Relaxed structures: P42/mnm MgF2(100) on I41/amd CaCrO4(100)

6 cells of MgF2(100) on 2 of CaCrO4(100), with [001] along [001]; the film is strained by +4.9% and +3.4% in the plane and −4.5% along its normal. The learned potential PET-MAD placed the film on the substrate, for up to three pairs of terminations. DFT then relaxed up to 6 Å on each side of the interface, with the rest of the substrate held and the rest of the film rigid, and the same atoms of each slab alone.

The interface (20 Ca, 20 Cr, 96 F, 48 Mg and 80 O atoms), relaxed in r2SCAN+rVV10:
264
Lattice="6.2562 0 0 0 14.4345 0 0 0 50.4" pbc="T T F"
O 2.572 3.602 7.471
O 2.122 7.202 7.471
O 2.572 10.819 7.471
O 2.122 14.42 7.471
O 4.175 1.289 8.645
O 0.521 2.297 8.648
O 4.175 8.507 8.645
O 0.521 9.514 8.648
Cr 1.538 3.598 8.701
O 0.517 4.896 8.658
O 4.177 5.907 8.661
Cr 3.156 7.206 8.7
Cr 1.538 10.815 8.701
O 0.517 12.114 8.658
O 4.177 13.124 8.661
Cr 3.156 14.424 8.7
Ca 4.638 3.598 8.821
Ca 0.053 7.207 8.82
Ca 4.638 10.815 8.821
Ca 0.053 14.424 8.82
O 2.506 3.594 10.041
O 2.188 7.212 10.04
O 2.506 10.811 10.041
O 2.188 14.43 10.04
O 5.704 0.003 11.049
O 5.249 3.6 11.05
O 5.704 7.22 11.049
O 5.249 10.817 11.05
Cr 4.701 -0.001 12.348
Ca 3.116 3.607 12.328
Cr 6.25 3.605 12.35
O 0.987 4.906 12.349
O 3.708 5.914 12.349
Ca 1.578 7.215 12.326
Cr 4.701 7.216 12.348
Ca 3.116 10.824 12.328
Cr 6.25 10.822 12.35
O 0.987 12.124 12.349
O 3.708 13.132 12.349
Ca 1.578 14.433 12.326
O 3.702 1.297 12.352
O 0.99 2.306 12.359
O 3.702 8.514 12.352
O 0.99 9.523 12.359
O 5.702 0 13.642
O 5.247 3.609 13.642
O 5.702 7.217 13.642
O 5.247 10.826 13.642
O 2.119 0 14.632
O 2.574 3.609 14.632
O 2.119 7.217 14.632
O 2.574 10.826 14.632
Ca 0 0 15.942
Cr 3.128 0 15.942
O 4.138 1.309 15.942
O 0.554 2.299 15.942
Cr 1.564 3.609 15.942
Ca 4.692 3.609 15.942
O 0.554 4.918 15.942
O 4.138 5.908 15.942
Ca 0 7.217 15.942
Cr 3.128 7.217 15.942
O 4.138 8.527 15.942
O 0.554 9.516 15.942
Cr 1.564 10.826 15.942
Ca 4.692 10.826 15.942
O 0.554 12.135 15.942
O 4.138 13.125 15.942
O 2.119 0 17.251
O 2.574 3.609 17.251
O 2.119 7.217 17.251
O 2.574 10.826 17.251
O 5.702 0 18.241
O 5.247 3.609 18.241
O 5.702 7.217 18.241
O 5.247 10.826 18.241
Ca 1.564 0.003 19.53
Cr 4.703 0.019 19.54
O 3.693 1.314 19.522
O 3.687 5.91 19.523
Cr 4.702 7.197 19.538
O 1.004 9.525 19.533
Cr 0.002 10.826 19.536
Ca 3.142 10.838 19.537
O 0.993 12.132 19.519
O 3.715 13.147 19.548
O 0.965 2.318 19.577
Ca 3.099 3.603 19.555
Cr 6.224 3.62 19.558
O 0.98 4.911 19.552
Ca 1.571 7.221 19.552
O 3.714 8.504 19.577
O 5.708 0.046 20.834
O 5.716 7.152 20.828
O 5.269 10.826 20.839
O 5.208 3.643 20.85
O 2.531 10.95 21.775
O 2.183 14.417 21.789
O 2.513 3.584 21.89
O 2.079 7.15 21.901
O 4.223 8.533 22.827
O 4.342 13.091 22.904
O 0.389 2.288 23.05
O 0.606 9.485 22.991
Cr 3.251 14.304 23.034
Cr 1.431 3.546 23.128
O 0.479 4.874 23.142
Ca 0.042 7.208 23.074
Cr 3.175 7.32 23.117
Cr 1.546 10.832 23.078
O 4.12 1.242 23.205
Ca 4.542 3.63 23.187
O 4.134 5.996 23.201
Ca 4.692 10.766 23.187
O 0.481 12.081 23.212
Ca 0.127 14.401 23.151
O 2.578 10.838 24.33
O 2.311 13.962 24.319
O 2.328 3.415 24.49
O 2.342 7.603 24.506
F 4.378 4.604 25.367
F 4.372 9.589 25.379
F 0.375 0.339 25.5
F 0.724 9.826 25.679
F 0.859 5.256 25.828
F 3.958 0.62 25.97
Mg 2.507 9.216 26.105
Mg 2.259 14.188 26.343
Mg 2.513 4.351 26.357
Mg 5.677 4.341 26.722
Mg 5.617 9.09 26.741
Mg 5.385 14.058 26.74
F 3.896 12.882 27.208
F 0.809 13.002 27.237
F 0.926 3.245 27.316
F 0.894 8.019 27.3
F 3.973 8.132 27.323
F 3.998 3.359 27.407
F 2.452 10.581 27.695
F 2.535 5.74 27.814
F 2.307 0.962 27.902
F 5.521 5.802 27.931
F 5.527 10.627 27.88
F 5.564 0.99 28.041
Mg 0.881 11.549 28.627
Mg 3.937 1.922 28.726
Mg 0.915 6.696 28.689
Mg 3.944 11.54 28.671
Mg 0.852 1.948 28.81
Mg 3.981 6.758 28.75
F 2.402 12.483 29.548
F 5.535 12.546 29.512
F 2.418 2.857 29.632
F 5.536 2.913 29.594
F 2.42 7.645 29.619
F 5.573 7.71 29.568
F 0.868 5.244 30.028
F 0.866 10.09 30.016
F 3.97 10.08 30.034
F 0.857 0.469 30.111
F 3.96 0.454 30.059
F 3.981 5.283 30.082
Mg 2.417 4.34 30.932
Mg 5.545 4.34 30.932
Mg 2.417 9.152 30.932
Mg 5.545 9.152 30.932
Mg 2.417 13.963 30.932
Mg 5.545 13.963 30.932
F 0.852 3.407 31.8
F 3.981 3.407 31.8
F 0.852 8.219 31.8
F 3.981 8.219 31.8
F 0.852 13.03 31.8
F 3.981 13.03 31.8
F 2.416 1.002 32.253
F 5.544 1.002 32.253
F 2.416 5.813 32.253
F 5.544 5.813 32.253
F 2.416 10.625 32.253
F 5.544 10.625 32.253
Mg 0.852 1.935 33.121
Mg 3.98 1.935 33.121
Mg 0.852 6.747 33.121
Mg 3.98 6.747 33.121
Mg 0.852 11.558 33.121
Mg 3.98 11.558 33.121
F 2.417 2.867 33.993
F 5.545 2.867 33.993
F 2.417 7.678 33.993
F 5.545 7.678 33.993
F 2.417 12.49 33.993
F 5.545 12.49 33.993
F 0.852 0.461 34.442
F 3.981 0.461 34.442
F 0.852 5.273 34.442
F 3.981 5.273 34.442
F 0.852 10.084 34.442
F 3.981 10.084 34.442
Mg 2.417 4.34 35.314
Mg 5.545 4.34 35.314
Mg 2.417 9.152 35.314
Mg 5.545 9.152 35.314
Mg 2.417 13.963 35.314
Mg 5.545 13.963 35.314
F 0.852 3.407 36.182
F 3.981 3.407 36.182
F 0.852 8.219 36.182
F 3.981 8.219 36.182
F 0.852 13.03 36.182
F 3.981 13.03 36.182
F 2.416 1.002 36.634
F 5.544 1.002 36.634
F 2.416 5.813 36.634
F 5.544 5.813 36.634
F 2.416 10.625 36.634
F 5.544 10.625 36.634
Mg 0.852 1.935 37.503
Mg 3.98 1.935 37.503
Mg 0.852 6.747 37.503
Mg 3.98 6.747 37.503
Mg 0.852 11.558 37.503
Mg 3.98 11.558 37.503
F 2.417 2.849 38.402
F 5.545 2.849 38.402
F 2.417 7.661 38.402
F 5.545 7.661 38.402
F 2.417 12.472 38.402
F 5.545 12.472 38.402
F 0.851 0.451 38.825
F 3.98 0.451 38.825
F 0.851 5.263 38.825
F 3.98 5.263 38.825
F 0.851 10.074 38.825
F 3.98 10.074 38.825
Mg 2.415 4.346 39.715
Mg 5.543 4.346 39.715
Mg 2.415 9.157 39.715
Mg 5.543 9.157 39.715
Mg 2.415 13.969 39.715
Mg 5.543 13.969 39.715
F 0.851 3.418 40.608
F 3.979 3.418 40.608
F 0.851 8.229 40.608
F 3.979 8.229 40.608
F 0.851 13.041 40.608
F 3.979 13.041 40.608
F 2.417 0.935 41.096
F 5.545 0.935 41.096
F 2.417 5.747 41.096
F 5.545 5.747 41.096
F 2.417 10.558 41.096
F 5.545 10.558 41.096
Mg 0.851 2.01 41.957
Mg 3.979 2.01 41.957
Mg 0.851 6.821 41.957
Mg 3.979 6.821 41.957
Mg 0.851 11.633 41.957
Mg 3.979 11.633 41.957
F 2.415 2.556 42.928
F 5.543 2.556 42.928
F 2.415 7.368 42.928
F 5.543 7.368 42.928
F 2.415 12.179 42.928
F 5.543 12.179 42.928

The strained slab of P42/mnm MgF2(100) alone (96 F and 48 Mg atoms), relaxed in r2SCAN+rVV10:
144
Lattice="6.2562 0 0 0 14.4345 0 0 0 30.72" pbc="T T F"
F 0.853 0.164 6.674
F 3.981 0.164 6.675
F 0.853 4.975 6.675
F 3.981 4.975 6.674
F 0.853 9.787 6.675
F 3.982 9.787 6.675
Mg 2.417 4.416 7.627
Mg 5.545 4.416 7.627
Mg 2.417 9.227 7.626
Mg 5.546 9.227 7.627
Mg 2.417 14.039 7.627
Mg 5.545 14.039 7.627
F 0.853 3.33 8.482
F 3.981 3.331 8.482
F 0.853 8.142 8.482
F 3.981 8.142 8.482
F 0.853 12.953 8.482
F 3.981 12.953 8.482
F 2.417 1.005 8.983
F 5.545 1.005 8.983
F 2.417 5.816 8.983
F 5.545 5.816 8.983
F 2.417 10.628 8.982
F 5.545 10.628 8.982
Mg 0.853 1.935 9.862
Mg 3.981 1.935 9.862
Mg 0.853 6.747 9.862
Mg 3.981 6.747 9.862
Mg 0.853 11.559 9.862
Mg 3.981 11.559 9.862
F 2.417 2.856 10.75
F 5.545 2.856 10.75
F 2.417 7.668 10.75
F 5.545 7.668 10.75
F 2.417 12.479 10.75
F 5.545 12.479 10.75
F 0.853 0.448 11.184
F 3.981 0.448 11.183
F 0.853 5.259 11.183
F 3.981 5.26 11.183
F 0.853 10.071 11.183
F 3.981 10.071 11.183
Mg 2.417 4.339 12.075
Mg 5.545 4.339 12.075
Mg 2.417 9.151 12.075
Mg 5.545 9.151 12.075
Mg 2.417 13.962 12.075
Mg 5.545 13.962 12.075
F 0.853 3.406 12.943
F 3.981 3.406 12.943
F 0.853 8.218 12.943
F 3.981 8.218 12.943
F 0.853 13.029 12.943
F 3.981 13.029 12.943
F 2.417 1.001 13.395
F 5.545 1.001 13.395
F 2.417 5.812 13.395
F 5.545 5.812 13.395
F 2.417 10.624 13.395
F 5.545 10.624 13.395
Mg 0.852 1.934 14.264
Mg 3.981 1.934 14.264
Mg 0.852 6.745 14.264
Mg 3.981 6.745 14.264
Mg 0.852 11.557 14.264
Mg 3.981 11.557 14.264
F 2.417 2.866 15.135
F 5.545 2.866 15.135
F 2.417 7.677 15.135
F 5.545 7.677 15.135
F 2.417 12.489 15.135
F 5.545 12.489 15.135
F 0.853 0.46 15.584
F 3.981 0.46 15.584
F 0.853 5.271 15.584
F 3.981 5.271 15.584
F 0.853 10.083 15.584
F 3.981 10.083 15.584
Mg 2.417 4.339 16.456
Mg 5.545 4.339 16.456
Mg 2.417 9.151 16.456
Mg 5.545 9.151 16.456
Mg 2.417 13.962 16.456
Mg 5.545 13.962 16.456
F 0.853 3.406 17.324
F 3.981 3.406 17.324
F 0.853 8.218 17.324
F 3.981 8.218 17.324
F 0.853 13.029 17.324
F 3.981 13.029 17.324
F 2.417 1.001 17.777
F 5.545 1.001 17.777
F 2.417 5.812 17.777
F 5.545 5.812 17.777
F 2.417 10.624 17.777
F 5.545 10.624 17.777
Mg 0.852 1.934 18.645
Mg 3.981 1.934 18.645
Mg 0.852 6.745 18.645
Mg 3.981 6.745 18.645
Mg 0.852 11.557 18.645
Mg 3.981 11.557 18.645
F 2.417 2.848 19.545
F 5.545 2.848 19.545
F 2.417 7.66 19.545
F 5.545 7.66 19.545
F 2.417 12.471 19.545
F 5.545 12.471 19.545
F 0.852 0.45 19.967
F 3.98 0.45 19.967
F 0.852 5.262 19.967
F 3.98 5.262 19.967
F 0.852 10.073 19.967
F 3.98 10.073 19.967
Mg 2.416 4.345 20.857
Mg 5.544 4.345 20.857
Mg 2.416 9.156 20.857
Mg 5.544 9.156 20.857
Mg 2.416 13.967 20.857
Mg 5.544 13.967 20.857
F 0.852 3.417 21.75
F 3.98 3.417 21.75
F 0.852 8.228 21.75
F 3.98 8.228 21.75
F 0.852 13.04 21.75
F 3.98 13.04 21.75
F 2.417 0.934 22.239
F 5.545 0.934 22.239
F 2.417 5.745 22.239
F 5.545 5.745 22.239
F 2.417 10.557 22.239
F 5.545 10.557 22.239
Mg 0.851 2.009 23.1
Mg 3.979 2.009 23.1
Mg 0.851 6.82 23.1
Mg 3.979 6.82 23.1
Mg 0.851 11.632 23.1
Mg 3.979 11.632 23.1
F 2.416 2.555 24.071
F 5.544 2.555 24.071
F 2.416 7.366 24.071
F 5.544 7.366 24.071
F 2.416 12.178 24.071
F 5.544 12.178 24.071
